Relaxed structures from a DFT study of these cases:
- tricarbonyl(trimethylenemethane)ruthenium adsorbed on a full inhibitor layer of acetic acid (bound by AcOH + OH* → C2H3O2* + H2O; 5.6 per nm²) on Cu2O(100) with 5.6 bridging OH per nm² (a model of copper's native oxide)
- the reaction [C2H3O2]* + Ru(tmm)(CO)3 → [C2H3O2]Ru(tmm)(CO)2* + CO (Ru(tmm)(CO)3 = tricarbonyl(trimethylenemethane)ruthenium) at a full inhibitor layer of acetic acid (bound by AcOH + OH* → C2H3O2* + H2O; 5.6 per nm²) on Cu2O(100) with 5.6 bridging OH per nm² (a model of copper's native oxide)
- the reaction Ru(tmm)(CO)3 → Ru(tmm)(CO)2* + CO (Ru(tmm)(CO)3 = tricarbonyl(trimethylenemethane)ruthenium) at a full inhibitor layer of acetic acid (bound by AcOH + OH* → C2H3O2* + H2O; 5.6 per nm²) on Cu2O(100) with 5.6 bridging OH per nm² (a model of copper's native oxide)
- tricarbonyl(trimethylenemethane)ruthenium adsorbed on a full inhibitor layer of acetic acid (bound by AcOH + OH* → C2H3O2* + H2O; 5.6 per nm²), less one molecule per cell, on Cu2O(100) with 5.6 bridging OH per nm² (a model of copper's native oxide)
- the reaction O-H* + Ru(tmm)(CO)3 → O-Ru(CO)3(tmm·H)* (Ru(tmm)(CO)3 = tricarbonyl(trimethylenemethane)ruthenium) at a full inhibitor layer of acetic acid (bound by AcOH + OH* → C2H3O2* + H2O; 5.6 per nm²), less one molecule per cell, on Cu2O(100) with 5.6 bridging OH per nm² (a model of copper's native oxide)
- the reaction [C2H3O2]* + Ru(tmm)(CO)3 → [C2H3O2]Ru(tmm)(CO)2* + CO (Ru(tmm)(CO)3 = tricarbonyl(trimethylenemethane)ruthenium) at a full inhibitor layer of acetic acid (bound by AcOH + OH* → C2H3O2* + H2O; 5.6 per nm²), less one molecule per cell, on Cu2O(100) with 5.6 bridging OH per nm² (a model of copper's native oxide)
- the reaction Ru(tmm)(CO)3 → Ru(tmm)(CO)2* + CO (Ru(tmm)(CO)3 = tricarbonyl(trimethylenemethane)ruthenium) at a full inhibitor layer of acetic acid (bound by AcOH + OH* → C2H3O2* + H2O; 5.6 per nm²), less one molecule per cell, on Cu2O(100) with 5.6 bridging OH per nm² (a model of copper's native oxide)

They can include metastable forms and reference structures, such as a clean host or a free molecule. Learned potentials proposed many of the starting structures, and made any amorphous part.

A slab (C21Cu64H36O50Ru), relaxed in r2SCAN+rVV10 with the first 56 atoms held:
172
Lattice="11.9648 0 0 0 11.9648 0 0 0 30" pbc="T T F"
H 2.984 0.804 6.008
H 8.967 0.816 6.012
H 5.975 3.802 6.002
H 11.955 3.81 6.005
H 2.991 6.791 6.003
H 8.97 6.787 6
H 5.982 9.79 6.003
H 11.963 9.783 6.015
O 5.976 2.989 6.521
O 11.957 2.994 6.521
O 2.989 5.976 6.522
O 8.971 5.975 6.521
O 5.98 8.975 6.521
O 11.962 8.967 6.53
O 2.984 11.954 6.526
O 8.966 11.963 6.525
Cu 1.565 0.014 7.71
Cu 4.402 0.014 7.711
Cu 7.549 0.019 7.712
Cu 10.384 0.017 7.71
Cu 1.411 3.013 7.706
Cu 4.558 3.011 7.706
Cu 7.394 3.013 7.707
Cu 10.54 3.014 7.707
Cu 1.57 6.001 7.707
Cu 4.406 5.999 7.709
Cu 7.552 5.999 7.706
Cu 10.388 6.001 7.708
Cu 1.416 8.988 7.714
Cu 4.563 8.997 7.707
Cu 7.397 8.995 7.708
Cu 10.542 8.988 7.713
O 5.975 0.001 8.656
O 2.984 2.989 8.651
O 8.967 2.991 8.653
O 5.98 5.982 8.652
O 11.962 5.983 8.652
O 2.992 8.972 8.655
O 8.968 8.971 8.656
O 11.957 11.963 8.655
Cu 2.983 1.487 9.713
Cu 5.978 1.505 9.71
Cu 8.969 1.488 9.714
Cu 11.959 1.503 9.708
Cu 2.985 4.491 9.708
Cu 5.98 4.481 9.716
Cu 8.97 4.493 9.71
Cu 11.96 4.482 9.714
Cu 2.989 7.469 9.715
Cu 5.978 7.486 9.708
Cu 8.969 7.469 9.718
Cu 11.961 7.485 9.71
Cu 2.986 10.476 9.71
Cu 5.977 10.463 9.717
Cu 8.969 10.476 9.71
Cu 11.958 10.46 9.715
O 0.048 2.995 10.787
O 5.949 2.996 10.782
O 2.954 5.972 10.776
O 9.004 5.976 10.783
O 0.036 8.969 10.797
O 5.933 8.973 10.806
O 3.007 11.962 10.794
O 8.93 11.956 10.804
Cu 10.443 0.015 11.84
Cu 7.462 2.891 11.814
Cu 10.513 2.89 11.832
Cu 4.449 6.039 11.825
Cu 7.492 6.024 11.818
Cu 7.442 8.99 11.849
Cu 10.497 9.053 11.848
Cu 1.52 0.004 11.867
Cu 4.442 0 11.949
Cu 1.507 2.884 11.892
Cu 4.481 2.903 11.877
Cu 1.49 5.958 11.87
Cu 10.49 5.954 11.852
Cu 1.51 8.988 11.9
Cu 4.457 9.002 11.907
Cu 7.466 11.921 11.917
O 8.983 2.721 12.821
O 5.969 6.136 12.827
O 11.954 0.062 12.881
O 3 2.705 12.942
O 0.004 5.969 12.936
O 8.968 9.053 12.863
O 5.971 0.061 12.973
O 2.981 9.044 12.982
Cu 9.02 4.381 13.625
Cu 2.975 4.369 13.725
Cu 2.931 10.881 13.673
Cu 5.996 4.549 13.752
Cu 2.997 7.448 13.849
Cu 9.049 7.45 13.778
Cu 6.055 1.654 13.899
Cu 0.01 4.406 13.886
Cu 11.917 7.537 13.875
Cu 11.778 10.502 13.868
Cu 0.021 1.517 13.98
Cu 6.231 7.498 14.041
Cu 9.106 1.438 14.138
Cu 8.55 10.246 14.191
Cu 5.503 10.756 14.208
Cu 3.081 1.422 14.28
O 2.989 5.87 14.831
O 9.1 5.871 14.78
O 6.056 3.162 14.958
O 11.723 9.014 14.969
O 0.07 2.989 15.091
H 6.883 3.295 15.455
O 2.234 10.766 15.488
O 6.53 8.192 15.715
O 5.136 9.949 15.816
O 9.285 0.844 15.865
O 8.228 10.831 15.897
O 3.08 0.799 16.029
C 8.726 5.555 16.017
C 3.276 5.827 16.141
H 2.375 3.885 16.294
O 8.271 4.445 16.252
C 5.844 9.049 16.348
C 11.789 9.162 16.299
C 2.611 11.619 16.332
C 11.77 3.23 16.386
H 4.122 3.915 16.53
C 8.779 11.816 16.464
H 0.056 7.037 16.612
C 3.192 4.455 16.74
H 9.048 7.588 16.666
H 11.606 1.128 16.829
O 11.486 4.35 16.753
O 3.576 6.831 16.751
O 11.435 10.197 16.825
O 6.05 0.91 16.892
H 1.487 8.022 16.896
C 0.4 7.988 17.026
C 8.966 6.582 17.075
C 11.957 2.052 17.291
H 1.065 1.949 17.482
H 9.902 6.304 17.567
H 6.38 4.692 17.666
C 5.94 1.553 17.832
H 3.057 4.527 17.815
H 8.167 6.535 17.812
C 5.858 8.966 17.843
C 2.497 11.265 17.783
H 3.02 10.321 17.946
H 1.444 11.098 18.02
C 8.865 11.798 17.959
H 0.168 8.048 18.087
H 5.129 8.206 18.136
H 11.448 2.228 18.235
H 6.84 8.649 18.189
H 9.826 11.345 18.217
H 5.583 9.921 18.286
H 2.91 0.078 18.42
H 8.829 0.844 18.36
H 8.353 3.442 18.414
H 8.07 11.185 18.378
C 5.993 4.647 18.676
H 5.124 5.258 18.891
C 7.927 3.401 19.41
Ru 5.848 2.544 19.469
C 3.949 2.5 19.654
C 6.89 4.328 19.743
O 2.807 2.511 19.765
H 8.564 3.034 20.205
C 6.248 1.034 20.564
C 6.266 4.116 21.012
O 6.524 0.143 21.23
H 5.401 4.713 21.274
H 6.871 3.765 21.839

A slab (C14Cu64H30O47), relaxed in r2SCAN+rVV10 with the first 56 atoms held:
155
Lattice="11.9648 0 0 0 11.9648 0 0 0 25" pbc="T T F"
H 2.984 0.804 6.008
H 8.967 0.816 6.012
H 5.975 3.802 6.002
H 11.955 3.81 6.005
H 2.991 6.791 6.003
H 8.97 6.787 6
H 5.982 9.79 6.003
H 11.963 9.783 6.015
O 5.976 2.989 6.521
O 11.957 2.994 6.521
O 2.989 5.976 6.522
O 8.971 5.975 6.521
O 5.98 8.975 6.521
O 11.962 8.967 6.53
O 2.984 11.954 6.526
O 8.966 11.963 6.525
Cu 1.565 0.014 7.71
Cu 4.402 0.014 7.711
Cu 7.549 0.019 7.712
Cu 10.384 0.017 7.71
Cu 1.411 3.013 7.706
Cu 4.558 3.011 7.706
Cu 7.394 3.013 7.707
Cu 10.54 3.014 7.707
Cu 1.57 6.001 7.707
Cu 4.406 5.999 7.708
Cu 7.552 5.999 7.706
Cu 10.388 6.001 7.708
Cu 1.416 8.988 7.714
Cu 4.563 8.997 7.707
Cu 7.397 8.995 7.708
Cu 10.542 8.988 7.713
O 5.975 0.001 8.656
O 2.984 2.989 8.651
O 8.967 2.991 8.653
O 5.98 5.982 8.652
O 11.962 5.983 8.652
O 2.992 8.972 8.655
O 8.968 8.971 8.656
O 11.957 11.963 8.655
Cu 2.983 1.487 9.713
Cu 5.978 1.505 9.71
Cu 8.969 1.488 9.714
Cu 11.959 1.503 9.708
Cu 2.985 4.491 9.708
Cu 5.98 4.481 9.716
Cu 8.97 4.493 9.71
Cu 11.96 4.482 9.714
Cu 2.989 7.469 9.715
Cu 5.978 7.486 9.708
Cu 8.969 7.469 9.718
Cu 11.961 7.485 9.71
Cu 2.986 10.476 9.71
Cu 5.977 10.463 9.717
Cu 8.969 10.476 9.71
Cu 11.958 10.46 9.715
O 0.085 2.993 10.785
O 5.937 2.992 10.784
O 2.946 5.972 10.776
O 9.001 5.974 10.787
O 5.952 8.973 10.809
O 11.924 8.972 10.804
O 3.007 11.961 10.79
O 8.962 11.961 10.79
Cu 7.465 2.917 11.797
Cu 10.536 2.934 11.808
Cu 4.446 5.986 11.819
Cu 7.488 5.965 11.824
Cu 1.531 2.869 11.907
Cu 4.477 2.876 11.89
Cu 1.488 5.975 11.88
Cu 10.48 5.951 11.875
Cu 7.448 8.925 11.874
Cu 1.463 8.957 11.864
Cu 4.451 8.97 11.879
Cu 10.412 8.958 11.865
Cu 1.518 11.946 11.86
Cu 4.458 11.93 11.924
Cu 7.514 11.915 11.914
Cu 10.408 11.954 11.922
O 9.003 2.751 12.779
O 5.96 6.012 12.834
O 5.997 0.013 12.938
O 0.007 0.053 12.898
O 8.926 8.933 12.942
O 2.949 8.983 12.922
O 3.008 2.661 12.975
O 0.007 5.986 12.95
Cu 2.958 10.815 13.623
Cu 8.984 4.347 13.69
Cu 8.998 10.749 13.663
Cu 3.032 4.308 13.787
Cu 5.988 4.43 13.774
Cu 8.977 7.343 13.846
Cu 3.005 7.4 13.816
Cu 6.077 1.577 13.908
Cu 11.947 4.429 13.899
Cu 11.793 7.542 13.894
Cu 11.608 10.528 13.894
Cu 9.122 1.349 14.008
Cu 0.005 1.517 13.981
Cu 6.12 7.419 14.015
Cu 5.469 10.796 14.23
Cu 3.072 1.338 14.274
O 3.048 5.84 14.839
O 9.008 5.788 14.884
O 6.046 3.05 14.996
O 11.514 9.021 14.971
O 0.016 2.995 15.078
O 2.117 10.685 15.389
H 6.845 3.211 15.532
O 8.26 10.792 15.47
O 6.343 8.154 15.677
O 9.135 0.856 15.803
O 5.095 10.017 15.844
O 3.042 0.66 16
C 8.578 5.508 16.118
C 3.299 5.906 16.155
C 8.609 11.743 16.22
C 5.718 9.033 16.336
C 11.61 9.174 16.3
C 2.517 11.495 16.265
C 11.752 3.227 16.382
H 4.292 4.037 16.427
O 8.103 4.418 16.38
H 2.544 3.965 16.619
H 11.817 7.047 16.622
O 3.412 6.98 16.708
H 8.814 7.574 16.693
H 11.374 1.162 16.836
O 11.52 4.352 16.77
C 3.427 4.574 16.829
O 11.281 10.217 16.826
H 1.305 8.009 16.855
C 0.222 7.996 17.018
C 8.798 6.579 17.138
H 0.994 1.773 17.316
C 11.895 2.022 17.259
H 9.765 6.374 17.604
C 2.359 11.117 17.706
C 8.422 11.605 17.7
C 5.71 8.881 17.827
H 2.771 10.117 17.849
H 3.539 4.708 17.901
H 8.027 6.514 17.902
H 7.518 11.041 17.915
H 1.292 11.063 17.936
H 5.045 8.05 18.071
H 0.024 8.067 18.085
H 9.28 11.045 18.08
H 8.393 0.617 18.177
H 6.711 8.63 18.174
H 11.518 2.244 18.255
H 5.353 9.787 18.311
H 2.854 11.831 18.358

A slab (C21Cu64H36O50Ru), relaxed in r2SCAN+rVV10 with the first 56 atoms held:
172
Lattice="11.9648 0 0 0 11.9648 0 0 0 30" pbc="T T F"
H 2.984 0.804 6.008
H 8.967 0.816 6.012
H 5.975 3.802 6.002
H 11.955 3.81 6.005
H 2.991 6.791 6.003
H 8.97 6.787 6
H 5.982 9.79 6.003
H 11.963 9.783 6.015
O 5.976 2.989 6.521
O 11.957 2.994 6.521
O 2.989 5.976 6.522
O 8.971 5.975 6.521
O 5.98 8.975 6.521
O 11.962 8.967 6.53
O 2.984 11.954 6.526
O 8.966 11.963 6.525
Cu 1.565 0.014 7.71
Cu 4.402 0.014 7.711
Cu 7.549 0.019 7.712
Cu 10.384 0.017 7.71
Cu 1.411 3.013 7.706
Cu 4.558 3.011 7.706
Cu 7.394 3.013 7.707
Cu 10.54 3.014 7.707
Cu 1.57 6.001 7.707
Cu 4.406 5.999 7.709
Cu 7.552 5.999 7.706
Cu 10.388 6.001 7.708
Cu 1.416 8.988 7.714
Cu 4.563 8.997 7.707
Cu 7.397 8.995 7.708
Cu 10.542 8.988 7.713
O 5.975 0.001 8.656
O 2.984 2.989 8.651
O 8.967 2.991 8.653
O 5.98 5.982 8.652
O 11.962 5.983 8.652
O 2.992 8.972 8.655
O 8.968 8.971 8.656
O 11.957 11.963 8.655
Cu 2.983 1.487 9.713
Cu 5.978 1.505 9.71
Cu 8.969 1.488 9.714
Cu 11.959 1.503 9.708
Cu 2.985 4.491 9.708
Cu 5.98 4.481 9.716
Cu 8.97 4.493 9.71
Cu 11.96 4.482 9.714
Cu 2.989 7.469 9.715
Cu 5.978 7.486 9.708
Cu 8.969 7.469 9.718
Cu 11.961 7.485 9.71
Cu 2.986 10.476 9.71
Cu 5.977 10.463 9.717
Cu 8.969 10.476 9.71
Cu 11.958 10.46 9.715
O 0.016 2.984 10.799
O 5.901 2.988 10.794
O 2.984 5.976 10.785
O 8.956 5.977 10.773
O 0.105 8.975 10.789
O 5.965 8.978 10.807
O 3.106 11.96 10.771
O 8.828 11.96 10.788
Cu 1.615 0.04 11.825
Cu 10.331 0.013 11.84
Cu 7.437 2.97 11.804
Cu 1.48 5.891 11.835
Cu 10.462 5.871 11.823
Cu 7.495 8.925 11.822
Cu 10.513 8.97 11.769
Cu 1.484 2.976 11.932
Cu 4.406 2.992 11.873
Cu 10.454 2.969 11.855
Cu 7.493 5.829 11.89
Cu 4.479 5.92 11.851
Cu 1.605 8.885 11.872
Cu 4.449 0.08 12.015
Cu 7.435 0.101 11.989
Cu 4.543 8.865 11.971
O 11.963 0.164 12.674
O 9.023 8.931 12.817
O 8.913 2.919 12.872
O 5.962 5.83 12.891
O 11.95 5.8 12.892
O 2.978 2.941 13.028
O 3.048 8.723 13
O 5.946 0.239 13.062
Cu 2.953 10.642 13.528
Cu 9.112 7.265 13.648
Cu 0.146 10.546 13.573
Cu 8.879 10.715 13.564
Cu 11.839 7.446 13.715
Cu 11.888 1.588 13.829
Cu 9.241 4.566 13.754
Cu 6.482 7.392 13.788
Cu 2.807 1.268 13.932
Cu 9.109 1.345 13.897
Cu 5.815 1.87 13.927
Cu 11.894 4.215 13.907
Cu 2.618 7.177 13.894
Cu 2.573 4.47 13.98
Cu 5.585 10.696 14.057
Cu 5.166 5.279 14.61
O 11.879 9.044 14.67
O 5.806 3.387 14.995
H 6.724 3.68 15.138
O 9.406 6.037 15.064
O 11.893 2.801 15.229
O 2.227 5.857 15.221
O 7.093 8.209 15.356
O 2.639 10.42 15.448
O 8.634 10.633 15.493
O 9.421 0.74 15.649
O 2.459 0.671 15.672
O 7.413 5.287 15.726
O 5.534 9.787 15.656
O 9.814 3.44 15.764
O 0.146 5.446 15.935
C 4.623 6.431 15.853
C 11.481 9.448 15.876
C 8.528 5.721 15.998
H 6.384 0.498 16.107
C 10.889 2.954 16.086
C 1.246 5.935 16.119
C 6.441 9.019 16.079
C 2.491 11.457 16.139
O 11.636 10.609 16.208
C 9.076 11.602 16.164
H 11.054 7.414 16.444
H 9.711 8.545 16.461
O 4.43 7.205 16.667
C 10.774 8.431 16.701
C 5.733 0.723 16.949
H 8.015 2.175 16.982
C 3.412 3.131 17.048
H 4.901 0.048 17.087
H 1.917 7.686 17.141
Ru 5.277 2.934 17.181
O 2.281 3.339 17.168
C 8.98 5.87 17.417
C 1.603 6.666 17.377
H 11.742 1.591 17.477
C 11.217 2.547 17.484
H 10.057 5.737 17.491
C 6.728 9.012 17.55
C 2.34 11.31 17.628
H 7.804 9.058 17.705
C 9.161 11.47 17.656
C 7.338 2.325 17.815
H 8.712 6.866 17.775
H 10.92 8.628 17.762
H 1.322 10.976 17.83
H 11.904 3.288 17.898
H 2.448 6.172 17.856
H 9.564 10.497 17.92
C 5.505 4.58 18.023
H 8.45 5.142 18.026
H 6.368 8.075 17.978
H 6.244 9.852 18.042
H 3.031 10.549 17.991
H 2.511 0.297 18.127
H 9.781 0.289 18.078
C 6.3 1.384 18.078
H 10.31 2.503 18.081
H 0.751 6.678 18.05
H 8.155 11.555 18.066
H 7.721 2.909 18.644
O 5.718 5.484 18.713
C 5.329 1.841 19.043
H 4.457 1.224 19.225
H 5.678 2.41 19.897

A slab (C20Cu64H36O49Ru), relaxed in r2SCAN+rVV10 with the first 56 atoms held:
170
Lattice="11.9648 0 0 0 11.9648 0 0 0 30" pbc="T T F"
H 2.984 0.804 6.008
H 8.967 0.816 6.012
H 5.975 3.802 6.002
H 11.955 3.81 6.005
H 2.991 6.791 6.003
H 8.97 6.787 6
H 5.982 9.79 6.003
H 11.963 9.783 6.015
O 5.976 2.989 6.521
O 11.957 2.994 6.521
O 2.989 5.976 6.522
O 8.971 5.975 6.521
O 5.98 8.975 6.521
O 11.962 8.967 6.53
O 2.984 11.954 6.526
O 8.966 11.963 6.525
Cu 1.565 0.014 7.71
Cu 4.402 0.014 7.711
Cu 7.549 0.019 7.712
Cu 10.384 0.017 7.71
Cu 1.411 3.013 7.706
Cu 4.558 3.011 7.706
Cu 7.394 3.013 7.707
Cu 10.54 3.014 7.707
Cu 1.57 6.001 7.707
Cu 4.406 5.999 7.709
Cu 7.552 5.999 7.706
Cu 10.388 6.001 7.708
Cu 1.416 8.988 7.714
Cu 4.563 8.997 7.707
Cu 7.397 8.995 7.708
Cu 10.542 8.988 7.713
O 5.975 0.001 8.656
O 2.984 2.989 8.651
O 8.967 2.991 8.653
O 5.98 5.982 8.652
O 11.962 5.983 8.652
O 2.992 8.972 8.655
O 8.968 8.971 8.656
O 11.957 11.963 8.655
Cu 2.983 1.487 9.713
Cu 5.978 1.505 9.71
Cu 8.969 1.488 9.714
Cu 11.959 1.503 9.708
Cu 2.985 4.491 9.708
Cu 5.98 4.481 9.716
Cu 8.97 4.493 9.71
Cu 11.96 4.482 9.714
Cu 2.989 7.469 9.715
Cu 5.978 7.486 9.708
Cu 8.969 7.469 9.718
Cu 11.961 7.485 9.71
Cu 2.986 10.476 9.71
Cu 5.977 10.463 9.717
Cu 8.969 10.476 9.71
Cu 11.958 10.46 9.715
O 8.856 0 10.774
O 0.011 2.991 10.803
O 5.988 2.987 10.8
O 2.998 5.971 10.777
O 9.001 5.971 10.789
O 5.952 8.975 10.801
O 11.957 8.975 10.79
O 3.066 11.963 10.779
Cu 1.565 0.041 11.818
Cu 10.354 0.07 11.82
Cu 4.488 5.952 11.847
Cu 1.495 8.915 11.847
Cu 7.457 8.863 11.837
Cu 10.42 8.902 11.799
Cu 1.498 2.94 11.908
Cu 4.533 2.908 11.932
Cu 7.478 2.968 11.89
Cu 10.469 2.976 11.885
Cu 1.534 5.891 11.882
Cu 7.518 5.917 11.891
Cu 10.5 5.865 11.872
Cu 4.462 8.944 11.872
Cu 4.455 11.904 11.973
Cu 7.459 11.907 11.963
O 11.947 0.204 12.718
O 8.968 2.884 12.95
O 0.045 5.844 12.938
O 5.977 5.939 12.899
O 8.945 8.791 12.866
O 2.972 8.854 12.912
O 3.011 2.744 12.956
O 5.961 11.877 13.021
Cu 9.099 10.668 13.45
Cu 11.83 10.586 13.622
Cu 2.864 10.715 13.562
Cu 3.107 7.221 13.723
Cu 11.953 1.651 13.849
Cu 5.896 4.346 13.844
Cu 2.977 4.361 13.85
Cu 9.333 4.531 13.829
Cu 9.08 7.178 13.75
Cu 11.813 7.463 13.787
Cu 8.947 1.258 13.928
Cu 6.06 1.487 13.961
Cu 0.066 4.319 14.016
Cu 2.767 1.301 14.117
Cu 6.305 7.255 14.15
Cu 5.434 10.542 14.166
O 11.675 9.071 14.71
O 3.03 5.834 15.012
O 6.116 2.949 15.104
O 11.936 2.875 15.248
O 9.448 5.999 15.179
O 8.567 10.404 15.31
H 7.021 3.143 15.399
O 2.319 10.405 15.42
O 8.942 0.604 15.7
O 7.418 5.214 15.673
O 2.477 0.631 15.818
O 0.925 5.664 15.795
O 6.609 8.04 15.789
O 5.123 9.724 15.782
O 9.828 3.342 15.86
C 2.042 6.154 15.859
C 8.502 5.655 16.039
C 11.4 9.42 15.963
C 10.904 2.807 16.091
C 8.753 11.374 16.088
C 2.332 11.393 16.194
O 11.419 10.595 16.287
H 2.421 8.173 16.422
C 5.902 8.912 16.363
H 6.12 0.356 16.565
H 11.48 7.367 16.622
H 9.923 8.177 16.721
C 2.439 7.177 16.883
C 10.997 8.311 16.873
C 3.371 3.169 17.014
H 11.444 1.011 17.068
O 2.238 3.354 17.147
Ru 5.225 2.979 17.212
H 3.456 6.986 17.223
H 7.907 1.978 17.319
C 11.198 2.041 17.339
C 5.488 0.744 17.36
H 4.576 0.199 17.547
C 8.84 5.811 17.487
C 5.398 4.786 17.648
H 9.915 5.789 17.648
C 8.73 11.131 17.569
H 1.743 7.158 17.719
C 2.178 11.152 17.669
H 0.113 2.47 17.82
H 8.438 6.768 17.828
H 8.841 10.07 17.778
H 11.171 8.59 17.91
C 5.941 8.983 17.862
H 1.18 10.755 17.853
H 10.336 2.059 18
H 8.342 5.025 18.047
H 2.908 10.403 17.983
H 7.78 11.482 17.974
H 9.526 11.695 18.047
C 7.204 2.318 18.073
O 5.49 5.859 18.07
H 2.313 0.108 18.231
H 5.881 10.02 18.189
H 5.071 8.45 18.253
H 6.828 8.494 18.256
C 6.07 1.52 18.403
H 7.595 2.984 18.833
C 5.097 2.216 19.217
H 4.164 1.713 19.448
H 5.459 2.889 19.987

A slab (C14Cu64H30O47), relaxed in r2SCAN+rVV10 with the first 56 atoms held:
155
Lattice="11.9648 0 0 0 11.9648 0 0 0 25" pbc="T T F"
H 2.984 0.804 6.008
H 8.967 0.816 6.012
H 5.975 3.802 6.002
H 11.955 3.81 6.005
H 2.991 6.791 6.003
H 8.97 6.787 6
H 5.982 9.79 6.003
H 11.963 9.783 6.015
O 5.976 2.989 6.521
O 11.957 2.994 6.521
O 2.989 5.976 6.522
O 8.971 5.975 6.521
O 5.98 8.975 6.521
O 11.962 8.967 6.53
O 2.984 11.954 6.526
O 8.966 11.963 6.525
Cu 1.565 0.014 7.71
Cu 4.402 0.014 7.711
Cu 7.549 0.019 7.712
Cu 10.384 0.017 7.71
Cu 1.411 3.013 7.706
Cu 4.558 3.011 7.706
Cu 7.394 3.013 7.707
Cu 10.54 3.014 7.707
Cu 1.57 6.001 7.707
Cu 4.406 5.999 7.708
Cu 7.552 5.999 7.706
Cu 10.388 6.001 7.708
Cu 1.416 8.988 7.714
Cu 4.563 8.997 7.707
Cu 7.397 8.995 7.708
Cu 10.542 8.988 7.713
O 5.975 0.001 8.656
O 2.984 2.989 8.651
O 8.967 2.991 8.653
O 5.98 5.982 8.652
O 11.962 5.983 8.652
O 2.992 8.972 8.655
O 8.968 8.971 8.656
O 11.957 11.963 8.655
Cu 2.983 1.487 9.713
Cu 5.978 1.505 9.71
Cu 8.969 1.488 9.714
Cu 11.959 1.503 9.708
Cu 2.985 4.491 9.708
Cu 5.98 4.481 9.716
Cu 8.97 4.493 9.71
Cu 11.96 4.482 9.714
Cu 2.989 7.469 9.715
Cu 5.978 7.486 9.708
Cu 8.969 7.469 9.718
Cu 11.961 7.485 9.71
Cu 2.986 10.476 9.71
Cu 5.977 10.463 9.717
Cu 8.969 10.476 9.71
Cu 11.958 10.46 9.715
O 0.069 2.994 10.786
O 5.951 2.992 10.786
O 2.958 5.971 10.776
O 9.003 5.972 10.786
O 5.95 8.973 10.809
O 11.92 8.973 10.804
O 3.006 11.961 10.79
O 8.969 11.96 10.787
Cu 7.474 2.899 11.809
Cu 10.531 2.918 11.825
Cu 7.495 5.948 11.83
Cu 4.457 5.967 11.821
Cu 1.524 2.877 11.899
Cu 4.486 2.879 11.888
Cu 10.482 5.948 11.874
Cu 1.497 5.975 11.874
Cu 7.441 8.908 11.878
Cu 1.461 8.957 11.863
Cu 4.454 8.971 11.884
Cu 10.405 8.955 11.862
Cu 4.459 11.936 11.923
Cu 7.516 11.916 11.905
Cu 1.519 11.954 11.863
Cu 10.421 11.96 11.913
O 9.004 2.709 12.804
O 5.968 5.985 12.839
O 6.002 0.017 12.932
O 0.01 0.073 12.904
O 0.013 6.003 12.941
O 8.921 8.91 12.94
O 2.949 8.981 12.92
O 3.007 2.667 12.959
Cu 9.017 10.747 13.62
Cu 2.958 10.813 13.621
Cu 8.999 4.32 13.691
Cu 3.017 4.314 13.772
Cu 5.987 4.407 13.788
Cu 3.009 7.402 13.819
Cu 6.075 1.574 13.915
Cu 0.002 4.442 13.885
Cu 8.973 7.326 13.852
Cu 11.79 7.554 13.892
Cu 11.612 10.544 13.895
Cu 0.018 1.535 13.993
Cu 6.112 7.396 14.018
Cu 9.096 1.328 14.053
Cu 5.472 10.785 14.211
Cu 3.069 1.342 14.257
O 3.031 5.839 14.836
O 9.012 5.766 14.881
O 6.044 3.035 15.021
O 11.508 9.034 14.966
O 0.035 3.02 15.081
O 2.112 10.694 15.384
O 8.293 10.692 15.435
H 6.851 3.185 15.546
O 6.313 8.124 15.687
O 9.105 0.772 15.825
O 5.091 10.007 15.823
O 3.023 0.678 15.99
C 8.597 5.469 16.116
C 3.257 5.891 16.157
C 8.619 11.626 16.211
C 5.699 9.021 16.331
C 11.585 9.181 16.298
C 2.5 11.512 16.257
C 11.743 3.279 16.375
O 8.161 4.362 16.376
H 4.241 4.022 16.453
H 2.486 3.942 16.56
H 11.786 7.052 16.606
O 11.523 4.416 16.736
O 3.373 6.958 16.722
H 8.774 7.539 16.696
C 3.355 4.551 16.819
O 11.254 10.223 16.824
H 11.218 1.268 16.876
H 1.269 8.01 16.874
C 0.183 7.997 17.017
C 8.781 6.544 17.139
H 0.902 1.741 17.286
C 11.828 2.083 17.268
H 9.749 6.363 17.613
C 2.333 11.142 17.699
C 8.396 11.467 17.684
C 5.672 8.892 17.824
H 7.463 0.01 17.944
H 3.416 4.67 17.897
H 8.006 6.455 17.896
H 2.758 10.149 17.853
H 8.321 10.416 17.949
H 1.265 11.074 17.918
H 11.93 8.058 18.081
H 4.888 8.173 18.072
H 6.62 8.494 18.181
H 9.204 11.942 18.236
H 11.509 2.348 18.273
H 5.452 9.847 18.293
H 2.811 11.867 18.352
